Relaxed point defects in ZnSnIn2P4 (I-4)

Each is one defect in a periodic cell, named by the atoms that it adds and removes. Nearby atoms may have rearranged, and its site needn't be the most stable one. Unless it was free, the lattice is the bulk crystal's, which may come from another functional.

One P vacancy (In12P23Sn6Zn6, charge +3), relaxed in r2SCAN:
47
Lattice="2.8925 -8.6775 -5.7662 2.8925 8.6775 -5.7662 8.6775 -2.8925 5.7662" pbc="T T T"
Sn 5.784 -2.837 -8.63
P 10.066 -1.516 -7.165
P 7.291 1.537 -7.17
P 4.311 4.242 -7.154
P 7.255 -4.244 -7.12
P 4.267 -1.524 -7.12
Zn 2.904 -8.678 -5.756
In 5.741 -5.799 -5.766
Zn 8.72 -2.899 -5.836
In 5.805 0.024 -5.814
Zn 2.918 2.929 -5.798
Zn 2.906 -2.885 -5.737
P 7.308 -7.245 -4.384
P 4.252 -4.284 -4.391
P 9.994 -4.25 -4.353
P 7.284 -1.551 -4.438
P 13.103 -1.512 -4.391
P 4.208 1.447 -4.421
P 10.057 1.514 -4.415
P 7.366 4.28 -4.422
P 4.266 7.28 -4.406
Sn 8.937 -0.269 -3.168
In 5.488 3.192 -3.198
In 5.768 -8.67 -2.897
Sn 2.899 -5.79 -2.903
In 5.798 -2.953 -2.88
In 11.597 -2.872 -2.857
Sn 2.852 -0.004 -2.862
Sn 8.667 5.79 -2.862
Sn 8.686 -5.807 -2.846
P 10.209 -7.122 -1.361
P 7.18 -4.446 -1.374
P 4.432 -1.351 -1.434
P 1.375 1.354 -1.373
P 10.219 4.432 -1.427
P 10.159 -1.341 -1.328
In 8.728 -8.704 -0.049
Zn 5.783 -5.819 -0.05
In 2.912 -2.874 -0.044
In 8.658 -2.941 0.013
Zn 5.505 -0.263 0.294
In 8.947 3.189 0.302
P 10.215 -4.402 1.38
P 7.175 -1.411 1.402
P 10.236 1.362 1.411
In 8.723 -5.819 2.883
In 8.665 0.006 2.918

One P vacancy (In12P23Sn6Zn6, charge -3), relaxed in r2SCAN:
47
Lattice="2.8925 -8.6775 -5.7662 2.8925 8.6775 -5.7662 8.6775 -2.8925 5.7662" pbc="T T T"
Sn 5.798 -2.937 -8.669
In 8.662 -0.004 -8.601
P 7.361 -4.3 -7.205
P 4.298 -1.507 -7.173
P 10.11 -1.549 -7.162
P 7.279 1.55 -7.115
P 4.273 4.234 -7.139
In 5.79 -5.695 -5.805
Zn 8.673 -2.944 -5.77
In 5.774 -0.018 -5.72
Zn 2.911 2.833 -5.702
Zn 8.703 2.92 -5.698
In 5.834 5.617 -5.649
P 10.091 -4.3 -4.403
P 4.226 -4.25 -4.388
P 7.39 -1.495 -4.428
P 13.147 -1.52 -4.403
P 10.113 1.473 -4.427
P 4.297 7.262 -4.396
P 7.24 -7.231 -4.341
P 4.355 1.52 -4.266
P 7.288 4.093 -4.168
Sn 2.895 -5.782 -2.875
Sn 8.693 -5.732 -2.899
In 11.529 -2.855 -2.886
In 5.83 -2.84 -2.941
Sn 2.903 -0.015 -2.917
Sn 8.482 0.279 -2.788
In 5.975 2.163 -2.079
P 10.212 -7.138 -1.435
P 7.159 -4.396 -1.385
P 4.335 -1.447 -1.367
P 10.161 -1.264 -1.427
P 1.413 1.405 -1.439
P 10.228 4.502 -1.431
In 8.48 2.766 -0.367
Zn 5.587 0.171 -0.153
In 8.677 -2.798 -0.074
In 8.729 -8.681 -0.031
Zn 11.568 -5.747 -0.041
Zn 0.069 0.005 -0.041
P 7.084 -1.248 1.224
P 10.182 -4.353 1.324
P 10.187 1.477 1.252
Sn 5.813 -2.871 2.79
In 8.71 0.05 2.76
In 8.678 -5.764 2.857

One P vacancy (In12P23Sn6Zn6, charge +1), loosely relaxed in r2SCAN:
47
Lattice="2.8925 -8.6775 -5.7662 2.8925 8.6775 -5.7662 8.6775 -2.8925 5.7662" pbc="T T T"
Sn 5.787 -2.901 -8.689
In 8.65 -0.007 -8.634
P 4.29 -1.533 -7.172
P 10.073 -1.527 -7.151
P 7.295 1.549 -7.151
P 4.291 4.246 -7.179
P 7.316 -4.26 -7.127
In 5.758 -5.783 -5.788
Zn 2.917 -2.882 -5.783
Zn 8.685 -2.855 -5.754
In 5.825 -0.032 -5.78
Zn 2.921 2.867 -5.805
In 5.785 5.75 -5.789
Zn 2.894 8.652 -5.758
In 11.556 -0.011 -5.741
P 7.284 -7.259 -4.373
P 4.267 -4.268 -4.4
P 10.013 -4.329 -4.432
P 13.115 -1.512 -4.406
P 4.286 1.47 -4.378
P 10.037 1.497 -4.376
P 7.377 4.274 -4.415
P 4.27 7.264 -4.409
P 7.392 -1.41 -4.322
In 5.779 2.956 -2.965
Sn 2.909 -5.788 -2.902
Sn 8.693 -5.802 -2.863
In 5.849 -2.883 -2.936
In 11.556 -2.879 -2.92
Sn 2.884 0.006 -2.883
Sn 8.677 5.789 -2.875
Sn 8.547 0.262 -2.713
P 10.18 -7.15 -1.355
P 7.196 -4.418 -1.402
P 4.405 -1.388 -1.424
P 10.151 -1.304 -1.419
P 1.376 1.34 -1.383
P 10.202 4.41 -1.426
Zn 5.851 -5.802 -0.024
In 8.71 -2.878 -0.048
In 8.741 2.9 -0.018
Zn 5.504 -0.25 0.264
P 10.239 -4.372 1.344
P 7.174 -1.405 1.382
P 10.213 1.325 1.357
In 8.713 -5.788 2.816
In 8.665 0.006 2.909

One P vacancy (In12P23Sn6Zn6, charge -1), loosely relaxed in r2SCAN:
47
Lattice="2.8925 -8.6775 -5.7662 2.8925 8.6775 -5.7662 8.6775 -2.8925 5.7662" pbc="T T T"
Sn 5.721 -2.895 -8.745
In 8.665 -0.019 -8.628
P 7.264 -4.269 -7.244
P 10.097 -1.559 -7.173
P 4.281 -1.511 -7.168
P 4.297 4.227 -7.155
P 7.301 1.537 -7.139
In 5.775 -5.74 -5.822
Zn 2.904 -2.87 -5.783
Zn 8.635 -2.931 -5.828
In 11.575 -0.01 -5.765
In 5.788 -0.007 -5.737
Zn 2.937 2.875 -5.697
In 5.81 5.705 -5.744
P 7.358 -1.535 -4.462
P 7.283 -7.231 -4.371
P 4.251 -4.279 -4.396
P 10.001 -4.224 -4.353
P 13.13 -1.517 -4.406
P 10.047 1.439 -4.379
P 7.372 4.23 -4.35
P 4.281 7.273 -4.422
P 4.435 1.573 -4.218
In 5.854 -2.896 -2.953
Sn 2.912 -5.798 -2.892
Sn 8.705 -5.752 -2.868
In 11.552 -2.839 -2.873
Sn 2.931 0.037 -2.898
In 11.562 2.869 -2.912
Sn 8.435 0.117 -2.799
In 6.2 2.797 -2.496
P 10.194 -7.145 -1.386
P 7.184 -4.416 -1.374
P 4.405 -1.404 -1.416
P 10.197 -1.288 -1.384
P 1.385 1.37 -1.415
P 10.177 4.405 -1.39
In 8.311 2.927 -0.285
In 8.745 -2.87 -0.063
Zn 5.852 -5.81 0.021
Zn 5.515 -0.221 0.246
P 10.09 1.462 1.205
P 10.229 -4.375 1.38
P 7.2 -1.378 1.353
In 8.717 0.064 2.837
Sn 5.839 -2.893 2.855
Zn 8.688 -2.91 5.735

One P vacancy (In12P23Sn6Zn6, charge -2, atomic moments summing to 0.6 μB), relaxed in r2SCAN:
47
Lattice="2.8925 -8.6775 -5.7662 2.8925 8.6775 -5.7662 8.6775 -2.8925 5.7662" pbc="T T T"
Sn 5.749 -2.911 -8.702
In 8.668 -0.01 -8.629
P 7.301 -4.243 -7.212
P 4.288 -1.505 -7.164
P 10.098 -1.548 -7.166
P 4.291 4.241 -7.153
P 7.297 1.542 -7.135
In 5.794 -5.722 -5.833
Zn 2.907 -2.867 -5.787
Zn 8.662 -2.93 -5.779
In 11.571 0.005 -5.758
In 5.786 -0.017 -5.731
Zn 2.901 2.87 -5.718
In 5.816 5.713 -5.733
P 7.286 -7.22 -4.369
P 4.254 -4.275 -4.393
P 10.074 -4.28 -4.399
P 7.384 -1.5 -4.431
P 13.131 -1.511 -4.406
P 10.041 1.454 -4.366
P 4.28 7.281 -4.411
P 4.366 1.559 -4.297
P 7.34 4.222 -4.33
In 5.863 -2.879 -2.959
Sn 2.906 -5.789 -2.887
Sn 8.724 -5.729 -2.888
In 11.551 -2.864 -2.886
Sn 2.92 0.041 -2.92
In 11.549 2.891 -2.901
Sn 8.431 0.189 -2.711
In 6.106 2.687 -2.501
P 10.194 -7.141 -1.392
P 7.183 -4.415 -1.377
P 4.401 -1.389 -1.425
P 10.2 -1.307 -1.413
P 1.394 1.378 -1.415
P 10.154 4.403 -1.377
In 8.324 2.732 -0.349
In 8.745 -2.858 -0.069
Zn 5.84 -5.794 0.033
Zn 5.532 -0.181 0.211
P 10.131 1.477 1.237
P 7.19 -1.368 1.349
P 10.217 -4.381 1.375
In 8.73 0.074 2.824
Sn 5.828 -2.9 2.856
Zn 8.687 -2.911 5.727

One P vacancy (In12P23Sn6Zn6, charge -4, atomic moments summing to 0.5 μB), relaxed in r2SCAN:
47
Lattice="2.8925 -8.6775 -5.7662 2.8925 8.6775 -5.7662 8.6775 -2.8925 5.7662" pbc="T T T"
Sn 5.807 -2.943 -8.656
In 8.705 -0.003 -8.62
Sn 5.786 2.886 -8.628
P 7.345 -4.27 -7.168
P 10.112 -1.563 -7.158
P 4.303 -1.52 -7.162
P 7.295 1.535 -7.12
P 4.283 4.239 -7.129
In 5.782 -5.708 -5.804
Zn 8.675 -2.924 -5.739
In 5.785 -0.025 -5.713
Zn 2.889 2.833 -5.718
Zn 8.697 2.903 -5.671
In 5.864 5.666 -5.674
P 7.277 -7.247 -4.39
P 4.213 -4.257 -4.383
P 10.107 -4.327 -4.42
P 7.388 -1.484 -4.383
P 13.149 -1.524 -4.404
P 10.072 1.444 -4.373
P 4.307 7.269 -4.379
P 4.336 1.532 -4.312
P 7.273 4.113 -4.184
Sn 8.672 -5.724 -2.912
In 11.547 -2.89 -2.897
In 5.805 -2.832 -2.926
Sn 2.899 -0.002 -2.936
In 11.552 2.895 -2.89
Sn 8.426 0.277 -2.647
In 6.005 2.319 -2.24
P 10.181 -7.143 -1.437
P 7.139 -4.399 -1.372
P 4.358 -1.376 -1.371
P 10.189 -1.309 -1.444
P 1.393 1.403 -1.446
P 10.211 4.421 -1.361
In 8.418 2.635 -0.371
Zn 5.768 0.287 -0.278
In 8.674 -2.792 -0.071
In 8.697 -8.677 -0.006
Zn 11.542 -5.754 -0.043
Zn 0.069 -0.019 -0.041
P 7.079 -1.219 1.192
P 10.157 -4.367 1.335
P 10.19 1.48 1.268
In 8.695 0.05 2.745
Sn 5.86 -2.896 2.81

One Zn vacancy (In12P24Sn6Zn5, charge -2), loosely relaxed in r2SCAN:
47
Lattice="2.8925 -8.6775 -5.7662 2.8925 8.6775 -5.7662 8.6775 -2.8925 5.7662" pbc="T T T"
Sn 5.839 -2.882 -8.684
In 8.62 -0.062 -8.706
Sn 5.712 2.872 -8.688
P 4.29 -1.545 -7.169
P 10.063 -1.531 -7.159
P 7.274 1.536 -7.181
P 7.28 -4.28 -7.138
P 4.283 4.274 -7.144
In 5.722 -5.845 -5.825
Zn 8.691 -2.91 -5.775
In 5.787 -0.006 -5.79
Zn 2.899 2.909 -5.766
Zn 8.664 2.874 -5.779
In 11.598 -0.043 -5.716
In 5.743 5.834 -5.714
P 13.217 -1.586 -4.503
P 4.124 7.359 -4.485
P 7.299 -7.296 -4.397
P 4.248 -4.3 -4.391
P 10.049 -4.299 -4.387
P 7.317 -1.512 -4.392
P 4.261 1.491 -4.395
P 10.041 1.51 -4.374
P 7.315 4.285 -4.399
Sn 8.682 -5.808 -2.893
In 5.766 -2.903 -2.885
In 11.633 -2.854 -2.949
Sn 8.679 -0.002 -2.882
In 5.793 2.886 -2.888
Sn 2.858 0.048 -2.847
In 11.52 2.958 -2.819
Sn 8.707 5.731 -2.838
P 10.176 -7.159 -1.377
P 7.181 -4.435 -1.387
P 4.391 -1.356 -1.385
P 10.199 -1.365 -1.395
P 7.191 1.358 -1.369
P 1.287 1.217 -1.279
P 10.276 4.56 -1.262
Zn 11.57 -5.782 -0.004
In 8.686 -2.892 0.002
Zn 5.79 -0.013 0.013
In 8.74 2.931 -0.042
P 10.214 -4.392 1.389
P 7.149 -1.405 1.401
P 10.204 1.379 1.394
In 8.729 -0.055 2.939

One Sn vacancy (In12P24Sn5Zn6, charge -4), relaxed in r2SCAN:
47
Lattice="2.8925 -8.6775 -5.7662 2.8925 8.6775 -5.7662 8.6775 -2.8925 5.7662" pbc="T T T"
Sn 5.789 -2.845 -8.646
In 8.586 0.092 -8.544
P 7.161 1.69 -7.286
P 4.419 4.108 -7.288
P 7.289 -4.261 -7.165
P 10.073 -1.514 -7.168
P 4.283 -1.493 -7.143
In 5.916 0.077 -5.862
Zn 8.682 -2.875 -5.777
Zn 8.641 2.747 -5.825
Zn 2.957 3.018 -5.838
In 5.651 5.707 -5.838
In 5.699 -5.678 -5.68
Zn 3.022 -2.942 -5.698
Zn 14.342 -2.823 -5.682
In 11.655 -0.113 -5.67
P 7.285 -7.294 -4.396
P 10.033 -4.277 -4.369
P 7.309 -1.515 -4.363
P 4.257 1.494 -4.429
P 10.089 1.499 -4.379
P 7.325 4.276 -4.44
P 4.261 7.315 -4.386
P 4.094 -4.433 -4.247
P 13.272 -1.335 -4.233
In 5.681 -2.984 -2.984
In 11.686 -2.797 -2.99
Sn 8.665 -5.806 -2.88
Sn 2.904 0.013 -2.884
Sn 8.718 -0.012 -2.904
In 5.785 2.896 -2.928
Sn 8.643 5.763 -2.886
In 11.653 2.796 -2.777
P 7.159 -4.44 -1.385
P 4.377 -1.395 -1.379
P 10.205 -1.363 -1.376
P 1.397 1.354 -1.356
P 7.183 1.352 -1.394
P 10.183 4.429 -1.402
P 10.166 -7.135 -1.342
In 8.698 -2.922 -0.019
Zn 5.758 -0.009 -0.009
In 8.681 2.912 0.001
P 10.221 -4.41 1.393
P 7.144 -1.408 1.377
P 10.197 1.391 1.402
In 8.662 0.002 2.924

One Sn vacancy (In12P24Sn5Zn6, charge -3, atomic moments summing to 0.5 μB), relaxed in r2SCAN:
47
Lattice="2.8925 -8.6775 -5.7662 2.8925 8.6775 -5.7662 8.6775 -2.8925 5.7662" pbc="T T T"
Sn 5.788 -2.854 -8.647
In 8.589 0.09 -8.625
P 7.291 -4.258 -7.167
P 4.262 -1.508 -7.155
P 10.055 -1.493 -7.173
P 7.22 1.64 -7.178
P 4.399 4.112 -7.218
Zn 8.681 -2.871 -5.787
In 5.835 0.047 -5.83
Zn 8.674 2.839 -5.793
Zn 2.928 2.97 -5.809
In 5.697 5.724 -5.821
In 5.699 -5.664 -5.69
Zn 3.02 -2.962 -5.701
Zn 14.342 -2.819 -5.701
In 11.662 -0.118 -5.691
P 7.289 -7.278 -4.414
P 10.029 -4.274 -4.381
P 7.312 -1.502 -4.382
P 4.235 1.488 -4.401
P 10.085 1.486 -4.402
P 7.328 4.295 -4.409
P 4.238 7.309 -4.408
P 4.096 -4.446 -4.227
P 13.266 -1.342 -4.229
In 5.688 -2.976 -3
In 11.671 -2.804 -3.002
Sn 8.67 -5.803 -2.885
Sn 2.886 0 -2.863
Sn 8.707 -0.005 -2.904
In 5.783 2.893 -2.918
Sn 8.661 5.783 -2.879
In 11.666 2.786 -2.83
P 7.171 -4.421 -1.398
P 4.39 -1.396 -1.385
P 10.199 -1.369 -1.389
P 1.396 1.364 -1.35
P 7.179 1.351 -1.392
P 10.201 4.413 -1.407
P 10.166 -7.135 -1.347
In 8.701 -2.918 -0.016
Zn 5.764 -0.014 -0.009
In 8.678 2.912 -0.006
P 10.233 -4.419 1.382
P 7.154 -1.403 1.376
P 10.198 1.396 1.393
In 8.668 0.005 2.921

One In vacancy (In11P24Sn6Zn6, charge -3), relaxed in r2SCAN:
47
Lattice="2.8925 -8.6775 -5.7662 2.8925 8.6775 -5.7662 8.6775 -2.8925 5.7662" pbc="T T T"
Zn 5.77 0 -11.495
Sn 5.706 -2.851 -8.561
In 8.581 0.079 -8.552
P 7.312 -4.258 -7.165
P 4.294 4.246 -7.152
P 10.054 -1.53 -7.14
P 4.461 -1.404 -6.98
P 7.116 1.414 -6.993
Zn 8.617 2.832 -5.855
In 5.785 -5.76 -5.772
Zn 2.953 -2.819 -5.848
Zn 8.63 -2.855 -5.68
In 11.572 -0.009 -5.74
Zn 2.977 2.834 -5.684
P 7.206 -1.352 -4.557
P 4.382 1.326 -4.548
P 7.299 -7.303 -4.38
P 4.242 -4.259 -4.401
P 10.068 -4.282 -4.373
P 10.014 1.496 -4.385
P 7.308 4.265 -4.4
P 13.107 -1.49 -4.34
P 4.24 7.275 -4.35
In 5.859 -2.808 -3.001
Sn 8.637 -0.114 -2.954
Sn 2.936 0.094 -2.956
In 5.69 2.809 -2.979
Sn 8.667 -5.772 -2.896
Sn 8.647 5.785 -2.888
Sn 2.993 -5.815 -2.822
In 11.66 -2.971 -2.769
P 10.167 -7.135 -1.38
P 7.154 -4.412 -1.4
P 4.382 -1.354 -1.428
P 10.213 -1.346 -1.376
P 7.181 1.34 -1.434
P 1.375 1.355 -1.369
P 10.168 4.421 -1.382
In 2.888 -2.872 -0.006
In 8.697 -2.895 -0.03
Zn 5.771 0.005 -0.035
In 8.659 2.855 -0.007
P 10.219 -4.39 1.376
P 7.138 -1.396 1.368
P 10.229 1.384 1.373
In 8.685 -5.798 2.869
In 8.68 0.009 2.878

One In vacancy (In11P24Sn6Zn6, charge -2, atomic moments summing to 0.5 μB), relaxed in r2SCAN:
47
Lattice="2.8925 -8.6775 -5.7662 2.8925 8.6775 -5.7662 8.6775 -2.8925 5.7662" pbc="T T T"
Zn 5.782 -0.001 -11.501
Sn 5.704 -2.844 -8.573
In 8.58 0.089 -8.557
Sn 5.886 2.843 -8.586
P 7.29 -4.26 -7.173
P 10.059 -1.516 -7.152
P 4.301 4.242 -7.159
P 4.462 -1.409 -6.974
P 7.114 1.401 -6.975
Zn 2.949 -2.826 -5.863
In 5.782 -5.765 -5.765
Zn 8.645 -2.862 -5.763
In 5.77 5.796 -5.754
In 11.577 -0.007 -5.741
Zn 2.959 2.843 -5.748
P 7.225 -1.399 -4.495
P 4.37 1.354 -4.509
P 7.298 -7.305 -4.384
P 4.227 -4.27 -4.401
P 10.052 -4.254 -4.371
P 10.018 1.512 -4.399
P 7.318 4.264 -4.401
P 13.112 -1.492 -4.347
P 4.241 7.28 -4.345
In 5.807 -2.838 -2.964
In 5.724 2.833 -2.958
Sn 8.665 -5.776 -2.904
Sn 8.651 -0.056 -2.935
Sn 2.925 0.065 -2.936
Sn 8.654 5.782 -2.889
In 11.674 -2.97 -2.782
P 10.167 -7.133 -1.383
P 7.165 -4.41 -1.404
P 4.373 -1.361 -1.406
P 10.203 -1.364 -1.394
P 1.38 1.358 -1.374
P 7.179 1.355 -1.411
P 10.178 4.425 -1.382
Zn 5.722 -5.835 -0.113
In 8.693 -2.897 -0.021
Zn 5.771 0 -0.029
In 8.671 2.875 -0.005
P 10.224 -4.398 1.371
P 7.138 -1.397 1.368
P 10.234 1.37 1.374
In 8.686 -5.797 2.868
In 8.675 0.004 2.88

One interstitial P atom (In12P25Sn6Zn6, charge +1), loosely relaxed in r2SCAN:
49
Lattice="2.8925 -8.6775 -5.7662 2.8925 8.6775 -5.7662 8.6775 -2.8925 5.7662" pbc="T T T"
In 8.636 -0.08 -8.683
Sn 5.796 -2.905 -8.637
Sn 5.748 2.864 -8.636
P 10.062 -1.551 -7.166
P 4.278 -1.541 -7.165
P 7.313 1.522 -7.186
P 4.24 4.215 -7.158
P 7.316 -4.341 -7.141
In 5.523 -5.695 -5.776
Zn 8.688 -2.942 -5.795
In 5.802 -0.032 -5.809
In 11.549 -0.006 -5.765
In 5.739 5.756 -5.826
P 4.267 1.49 -4.462
P 7.399 4.345 -4.502
P 10.064 -4.265 -4.385
P 7.321 -1.547 -4.435
P 13.095 -1.51 -4.406
P 10.017 1.486 -4.378
P 4.232 7.258 -4.438
P 7.339 -7.182 -4.337
P 4.171 -4.227 -4.319
In 5.833 2.972 -3.139
In 5.838 -2.941 -2.904
In 11.582 -2.888 -2.885
Sn 8.665 -0.074 -2.903
Sn 8.687 5.771 -2.868
Sn 8.752 -5.717 -2.815
Sn 2.961 0.077 -2.835
P 4.381 -1.458 -1.436
P 10.18 -1.374 -1.389
P 1.33 1.35 -1.394
P 7.186 1.463 -1.358
P 10.186 4.407 -1.399
P 10.19 -7.123 -1.321
P 7.21 -4.412 -1.348
P 5.138 1.956 -0.605
Zn 5.827 -5.822 -0.041
Zn 11.552 -5.713 0.028
In 8.723 -2.896 0.032
Zn 5.804 -0.341 -0.008
Zn 11.538 -0.013 -0.012
Zn 11.536 5.769 -0.012
In 8.731 2.926 0.053
P 10.246 -4.344 1.434
P 7.204 -1.41 1.446
P 10.221 1.378 1.384
In 8.689 -5.788 2.857
In 8.676 0.066 2.909

One interstitial P atom (In12P25Sn6Zn6, charge +3), loosely relaxed in r2SCAN:
49
Lattice="2.8925 -8.6775 -5.7662 2.8925 8.6775 -5.7662 8.6775 -2.8925 5.7662" pbc="T T T"
Sn 5.736 -2.866 -8.66
In 8.632 -0.079 -8.615
P 7.284 -4.208 -7.193
P 4.258 -1.5 -7.17
P 7.334 1.571 -7.186
P 10.1 -1.526 -7.143
P 4.337 4.298 -7.146
In 5.68 -5.649 -5.833
Zn 2.909 -2.854 -5.787
Zn 8.673 -2.876 -5.819
Zn 14.414 -2.875 -5.751
In 5.789 0.029 -5.849
In 11.546 0.038 -5.736
In 5.755 5.855 -5.723
P 7.323 -7.244 -4.459
P 7.314 -1.479 -4.475
P 4.265 1.532 -4.468
P 7.402 4.388 -4.477
P 4.236 -4.201 -4.355
P 10.031 -4.21 -4.403
P 13.108 -1.449 -4.399
P 10.007 1.538 -4.357
P 4.209 7.315 -4.387
In 5.749 3.093 -3.102
Sn 2.785 0.101 -3.01
Sn 2.908 -5.758 -2.891
Sn 8.773 -5.735 -2.889
In 5.894 -2.877 -2.94
In 11.591 -2.835 -2.904
Sn 8.68 -0.064 -2.948
In 11.571 2.885 -2.862
Sn 8.7 5.677 -2.746
P 7.142 1.479 -1.512
P 10.172 -7.124 -1.355
P 7.186 -4.451 -1.424
P 10.183 -1.317 -1.392
P 4.454 -1.209 -1.442
P 1.378 1.347 -1.335
P 10.187 4.331 -1.293
P 5.031 1.011 -1.032
In 8.748 -2.953 -0.09
Zn 5.811 -5.783 -0.02
Zn 11.576 0.057 -0.034
In 8.663 2.899 0.129
Zn 5.687 -0.526 0.675
P 10.199 -4.432 1.362
P 10.2 1.356 1.395
P 7.354 -1.621 1.603
In 8.716 0.048 2.98

One interstitial P atom (In12P25Sn6Zn6, charge -1), loosely relaxed in r2SCAN:
49
Lattice="2.8925 -8.6775 -5.7662 2.8925 8.6775 -5.7662 8.6775 -2.8925 5.7662" pbc="T T T"
Sn 5.8 -2.928 -8.608
In 8.576 -0.024 -8.498
P 7.287 -4.266 -7.153
P 4.269 4.285 -7.169
P 4.33 -1.582 -7.121
P 10.055 -1.575 -7.106
P 7.215 1.571 -7.072
In 5.772 -5.781 -5.764
Zn 8.698 -2.98 -5.752
In 5.753 -0.013 -5.74
P 7.327 -1.55 -4.463
P 4.17 1.495 -4.464
P 10.105 1.506 -4.507
P 4.245 -4.258 -4.374
P 13.144 -1.508 -4.415
P 7.341 4.317 -4.429
P 4.246 7.281 -4.351
P 10.084 -4.258 -4.316
P 7.137 -7.275 -4.198
Sn 8.922 -0.185 -3.08
In 5.682 2.958 -3.079
Sn 2.882 -5.769 -2.885
Sn 8.682 -5.77 -2.874
In 11.711 -2.978 -2.89
In 5.807 -2.859 -2.885
Sn 2.862 0.024 -2.903
P 10.376 -1.471 -1.454
P 10.22 -7.139 -1.415
P 7.187 -4.391 -1.387
P 4.367 -1.334 -1.415
P 1.368 1.371 -1.401
P 10.167 4.417 -1.405
P 6.43 1.952 -0.989
P 8.094 0.49 -0.948
In 8.739 -8.698 -0.075
In 8.684 -2.787 -0.082
Zn 11.53 0.039 -0.056
Zn 11.549 -5.766 0.018
Zn 5.8 -5.749 -0.03
In 2.883 -2.862 -0.015
Zn 0.02 -0.024 -0.016
In 8.661 2.925 -0.036
Zn 5.495 0.06 0.103
P 10.168 -4.348 1.345
P 7.09 -1.319 1.304
P 10.243 1.441 1.366
In 8.661 -5.775 2.841
In 8.693 0.023 2.806
Sn 5.798 -2.848 2.876

One interstitial P atom (In12P25Sn6Zn6, charge -3), loosely relaxed in r2SCAN:
49
Lattice="2.8925 -8.6775 -5.7662 2.8925 8.6775 -5.7662 8.6775 -2.8925 5.7662" pbc="T T T"
Sn 5.556 -3.007 -8.842
In 8.613 -0.015 -8.643
P 4.401 4.17 -7.252
P 7.197 -4.133 -7.213
P 10.011 -1.506 -7.108
P 7.322 1.593 -7.133
P 4.418 -1.358 -6.989
Zn 3.248 2.471 -6.09
In 5.813 -5.737 -5.831
Zn 8.492 -2.77 -5.77
In 11.465 0.041 -5.657
Zn 8.656 2.938 -5.699
In 5.721 5.771 -5.736
In 5.858 0.122 -5.647
P 4.282 -4.228 -4.484
P 9.775 -4.219 -4.518
P 7.238 -7.265 -4.362
P 13.061 -1.531 -4.389
P 4.18 7.299 -4.405
P 7.311 -1.407 -4.286
P 4.351 1.52 -4.252
P 9.942 1.511 -4.255
P 7.306 4.337 -4.315
P 11.729 -6.087 -3.018
Sn 2.989 -5.795 -3.009
In 11.557 -3.135 -2.96
In 5.739 -2.847 -2.882
Sn 2.874 0.028 -2.86
Sn 8.61 -5.736 -2.84
In 11.553 2.875 -2.813
Sn 8.667 0.007 -2.711
In 5.801 2.978 -2.744
P 10.223 -1.54 -1.461
P 1.366 1.448 -1.443
P 7.088 -4.372 -1.344
P 4.348 -1.352 -1.341
P 7.148 1.388 -1.252
P 10.151 4.416 -1.323
P 9.994 -7.104 -1.248
Zn 11.556 -5.673 -0.067
Zn 11.561 -11.503 -0.045
In 8.654 -2.894 0.025
Zn 5.727 0.017 0.063
In 8.766 2.787 0.186
P 10.7 1.081 0.789
P 10.183 -4.392 1.424
P 7.155 -1.346 1.407
In 8.988 0.098 2.539
Sn 5.801 -2.834 2.958

One interstitial P atom (In12P25Sn6Zn6, charge +2, atomic moments summing to 0.6 μB), loosely relaxed in r2SCAN:
49
Lattice="2.8925 -8.6775 -5.7662 2.8925 8.6775 -5.7662 8.6775 -2.8925 5.7662" pbc="T T T"
Sn 5.765 -2.889 -8.669
In 8.565 -0.044 -8.458
P 7.291 -4.263 -7.201
P 4.264 -1.54 -7.172
P 4.356 4.366 -7.173
P 10.083 -1.548 -7.09
P 7.241 1.602 -7.076
In 5.824 -5.818 -5.811
Zn 2.914 -2.876 -5.754
Zn 8.68 -2.948 -5.81
In 5.73 0.016 -5.808
Zn 14.424 -2.908 -5.74
P 7.32 -1.512 -4.523
P 4.202 1.546 -4.497
P 7.385 4.409 -4.461
P 4.269 -4.299 -4.436
P 9.996 -4.295 -4.369
P 13.114 -1.48 -4.379
P 10.052 1.539 -4.421
P 4.249 7.331 -4.354
P 7.149 -7.145 -4.045
Sn 8.744 -0.091 -3.05
Sn 2.761 0.069 -3.054
In 5.73 3.054 -3.12
In 5.889 -2.959 -3.036
Sn 2.91 -5.751 -2.892
In 11.587 -2.895 -2.915
Sn 8.683 5.749 -2.775
Sn 8.72 -5.703 -2.731
P 4.434 -1.307 -1.661
P 7.208 1.391 -1.675
P 10.21 -1.313 -1.439
P 10.212 -7.135 -1.332
P 7.154 -4.349 -1.345
P 1.401 1.304 -1.336
P 10.146 4.354 -1.313
P 5.185 0.712 -1.22
In 8.696 -2.815 -0.072
Zn 11.592 0.095 -0.099
In 8.699 -8.666 0.013
Zn 5.798 -5.749 0.002
In 2.928 -2.753 0.01
In 8.616 2.852 0.077
Zn 5.758 0.006 0.929
P 10.139 -4.398 1.291
P 10.207 1.359 1.365
P 7.286 -1.475 1.581
In 8.661 -5.757 2.878
In 8.77 0.041 3.001
